CrPd3Rh5 (Imm2)

CrPd3Rh5 was derived from MoPd8 (I4/mmm; itself a constructed crystal) by replacing 62.5% of the Pd by Rh in an ordered pattern, then replacing Mo by Cr.

Method
r2SCAN: meta-GGA DFT, gave the structure
PBEsol: plane-wave DFT, relaxed for itself
SevenNet-l3i5: machine-learned potential, relaxed for itself

Computing times, on virtual CPUs of a shared AMD EPYC server
Method | k-points | One run
r2SCAN | 9×9×9 | 2.2 min on 4 CPUs
PBEsol | 9×9×9 | 2.4 min on 2 CPUs
r2SCAN+rVV10 | 9×9×9 | 2.2 min on 2 CPUs
SevenNet-l3i5 | n/a | under 1 s on 1 CPU
One run is the wall time to compute the 9-atom cell from scratch, at fixed geometry with those k-points, plus any analysis of its bands, orbitals and charges, which differs between methods.

r2SCAN tends to overstate a metal's moments. The density of states is a broadened average over interpolated bands, and can be 20% or more from the value at the Fermi level itself. Bulk CrPd3Rh5 was computed with parallel spins. At its relaxed geometry under PBEsol, the lower of two antiparallel starts ends within 15 meV per magnetic atom, so the true order is left open. That test may not hold for r2SCAN, which finds much larger moments.

Structure
Orthorhombic, Imm2 (No. 44), with a = 3.818 Å, b = 8.160 Å, c = 8.167 Å
Cr 2a (0, 0, 0.004)
Rh 4d (0, 0.334, 0.663), 2a (0, 0, 0.663), 4d (0, 0.332, 0.004)
Pd 4d (0, 0.335, 0.335), 2a (0, 0, 0.331)

Properties
Property | Method and value
Formation energy (eV/atom) | PBEsol gives 0.002, SevenNet-l3i5 gives −0.007
Spin moment per atom (μB) | PBEsol gives 0.02
Volume per atom (Å³) | PBEsol gives 13.60, SevenNet-l3i5 gives 14.49
Bulk modulus (GPa) | SevenNet-l3i5 gives 209
Density of states at E_F (states/eV per atom) | PBEsol gives 1.14

The hybrid HSEsol in a DFT program has no result, as its electronic state failed the program's own checks. The hybrid HSE06 in a DFT program has no result, as its electronic state failed the program's own checks.

Stability
At 0 K, SevenNet-l3i5 finds no imaginary vibration in a supercell of 72 atoms.